Relaxed surfaces of BaIrAs (P213)

Miller indices refer to the conventional cell with roughly a = 6.8 Å. A slab's termination, or an adsorbate's site, needn't be the most stable one. Unless it was free, the lattice is the bulk crystal's, which may come from another functional.

A (110) slab (12 As, 12 Ba and 12 Ir atoms), relaxed in r2SCAN+rVV10:
36
Lattice="6.6659 0 0 0 9.4271 0 0 0 29.7841" pbc="T T F"
Ba 4.08 6.673 8.112
As 0.637 7.969 8.902
Ba 2.62 1.4 8.956
Ir 4.431 3.859 9.467
As 6.119 2.233 9.834
Ir 5.62 9.353 9.815
Ir 2.284 7.147 10.426
As 2.523 4.77 10.453
Ba 5.948 5.828 11.331
Ir 1.014 3.183 11.367
As 3.977 8.588 11.356
Ba 0.775 9.41 12.441
Ba 4.102 2.378 12.604
As 0.623 3.225 13.722
Ba 2.562 5.977 13.732
Ir 4.361 8.552 13.718
Ir 5.624 4.703 14.587
As 6.03 7.065 14.582
As 2.697 0.005 15.202
Ir 2.291 2.367 15.197
Ba 5.895 1.093 16.052
As 3.956 3.845 16.062
Ir 1.028 7.945 16.066
Ba 0.769 4.692 17.18
Ba 4.108 7.087 17.343
Ir 4.347 3.887 18.417
As 0.644 7.909 18.428
Ba 2.615 1.242 18.453
As 5.856 2.3 19.331
Ir 5.617 9.35 19.358
As 2.786 4.837 19.95
Ir 2.287 7.144 19.969
Ir 1.098 3.211 20.317
Ba 5.953 5.67 20.828
As 3.97 8.529 20.882
Ba 0.748 0.397 21.672

A (201) slab (16 As, 16 Ba and 16 Ir atoms), relaxed in r2SCAN+rVV10:
48
Lattice="6.6659 0 0 0 14.9055 0 0 0 27.1679" pbc="T T F"
As 4.376 5.83 8.289
Ba 2.286 12.5 8.615
Ba 4.096 8.99 8.85
As 2.399 1.806 8.938
Ir 2.965 4.028 8.903
As 5.982 13.897 9.226
Ir 3.824 14.873 9.156
Ba 5.758 2.566 9.269
Ba 0.9 6.37 9.332
As 0.525 9.892 9.641
Ir 5.549 11.66 9.989
Ir 1.145 0.212 10.242
Ir 4.348 5.877 10.7
Ir 2.319 9.422 11.204
As 3.948 11.13 11.667
Ba 2.57 3.478 11.87
As 2.756 7.178 11.943
Ba 4.18 14.559 12.045
As 5.994 4.805 12.077
Ba 0.802 12.265 12.425
As 0.706 0.854 12.514
Ba 5.875 8.506 12.461
Ir 5.666 2.541 12.901
Ir 1.017 6.128 13.228
Ir 4.35 11.759 13.94
Ir 2.333 0.44 14.267
As 4.039 2.128 14.654
Ba 4.134 5.622 14.742
Ba 2.542 9.381 14.707
Ba 0.847 3.328 15.123
As 2.661 13.082 15.091
As 6.089 10.709 15.225
Ba 5.903 14.409 15.298
As 0.615 6.757 15.501
Ir 5.652 8.465 15.964
Ir 1.015 12.01 16.468
Ir 4.478 2.769 16.925
Ir 2.217 6.226 17.179
As 3.858 7.995 17.527
Ba 4.233 11.517 17.835
Ba 2.425 0.415 17.898
As 2.649 3.99 17.942
Ir 0.491 3.014 18.012
As 5.731 1.175 18.23
Ba 0.763 8.896 18.318
Ir 6.298 13.858 18.265
Ba 5.619 5.387 18.553
As 1.043 12.056 18.879

A (100) slab (8 As, 8 Ba and 8 Ir atoms), relaxed in r2SCAN+rVV10:
24
Lattice="6.6659 0 0 0 6.6659 0 0 0 27.8876" pbc="T T F"
Ba 5.96 3.913 7.963
Ir 4.474 1.376 8.177
As 2.593 2.754 8.287
As 6.096 0.533 9.614
Ba 2.611 5.966 9.66
Ir 1.009 2.296 9.971
Ir 5.626 5.548 11.247
Ba 4.104 2.547 11.456
As 0.622 3.899 11.687
As 3.959 6.053 12.887
Ba 0.78 0.745 13.071
Ir 2.306 4.37 13.308
Ir 4.36 1.037 14.579
Ba 5.886 4.078 14.816
As 2.707 2.72 15.001
As 6.043 0.566 16.2
Ba 2.561 5.88 16.431
Ir 1.04 2.215 16.641
Ir 5.657 5.629 17.916
Ba 4.055 2.633 18.228
As 0.57 3.866 18.274
As 4.073 6.087 19.601
Ir 2.192 4.709 19.711
Ba 0.706 0.58 19.925

A (210) slab (16 As, 16 Ba and 16 Ir atoms), relaxed in r2SCAN+rVV10:
48
Lattice="6.6659 0 0 0 14.9055 0 0 0 27.1677" pbc="T T F"
As 0.685 11.312 8.032
As 2.555 7.744 8.306
Ba 2.829 13.799 8.561
Ba 0.758 2.646 8.74
Ir 1.155 5.971 8.956
Ir 2.329 9.973 8.977
Ba 5.883 8.489 9.193
Ir 5.643 12.39 9.218
Ba 4.037 4.821 9.611
Ir 4.48 1.405 9.747
As 6.163 14.63 9.771
As 3.963 11.096 10.318
As 0.498 5.224 11.04
As 2.683 1.821 11.212
Ir 1.079 0.095 11.514
Ba 0.768 11.55 11.605
Ba 2.504 7.884 11.772
Ir 2.277 4.005 12.073
Ir 5.538 6.429 12.264
Ba 5.822 2.515 12.489
Ba 4.119 13.762 12.454
Ir 4.326 10.338 12.56
As 5.994 8.667 12.921
As 3.917 5.118 13.428
As 0.584 14.259 13.74
As 2.661 10.71 14.246
Ir 0.993 9.039 14.608
Ba 2.49 1.957 14.679
Ba 0.786 5.616 14.714
Ir 2.205 12.949 14.904
Ir 5.61 0.466 15.095
Ba 5.837 11.494 15.396
Ba 4.101 7.827 15.562
Ir 4.412 4.377 15.654
As 6.016 2.65 15.956
As 3.831 14.153 16.128
As 0.631 8.281 16.85
Ir 1.147 3.067 17.42
As 2.83 4.747 17.397
Ba 0.704 14.556 17.556
Ir 2.31 6.987 17.949
Ba 2.55 10.888 17.975
Ir 5.662 9.404 18.191
Ir 4.488 13.406 18.212
Ba 4.091 1.826 18.428
Ba 6.162 5.578 18.607
As 5.888 11.633 18.862
As 4.018 8.065 19.136
